Relaxed structures: P-3m1 Ge2Sb2Te5(0001) on Pnma GeS(100)

2 cells of Ge2Sb2Te5(0001) on 2 of GeS(100), with [11-20] along [001]; the film is strained by +3.9% and −2.0% in the plane and −0.5% along its normal. The learned potential PET-MAD placed the film on the substrate, for up to three pairs of terminations. DFT then relaxed up to 6 Å on each side of the interface, with the rest of the substrate held and the rest of the film rigid, and the same atoms of each slab alone.

The strained slab of P-3m1 Ge2Sb2Te5(0001) alone (8 Ge, 8 Sb and 20 Te atoms), relaxed in r2SCAN+rVV10:
36
Lattice="0 4.4093 0 -7.2042 0 0 0 0 44.8" pbc="T T F"
Te -0.783 1.438 6.687
Te -4.385 3.643 6.687
Sb -3.214 1.281 8.38
Sb -6.816 3.486 8.38
Te -5.707 1.446 10.374
Te -2.105 3.651 10.374
Ge -0.966 1.209 12.062
Ge -4.568 3.414 12.062
Te -3.365 1.431 13.777
Te -6.967 3.636 13.777
Ge -5.776 1.21 15.497
Ge -2.174 3.414 15.497
Te -0.984 1.397 17.151
Te -4.586 3.602 17.151
Sb -3.409 1.266 19.173
Sb -7.011 3.47 19.173
Te -5.831 1.377 20.862
Te -2.228 3.581 20.862
Te -0.894 1.378 23.954
Te -4.496 3.582 23.954
Sb -3.326 1.262 25.637
Sb -6.928 3.467 25.637
Te -5.747 1.402 27.65
Te -2.145 3.606 27.65
Ge -0.966 1.209 29.301
Ge -4.568 3.414 29.301
Te -3.365 1.431 31.016
Te -6.967 3.636 31.016
Ge -5.776 1.21 32.736
Ge -2.174 3.414 32.736
Te -1.034 1.41 34.396
Te -4.636 3.615 34.396
Sb -3.5 1.276 36.397
Sb -7.102 3.481 36.397
Te -5.944 1.404 38.086
Te -2.342 3.609 38.086
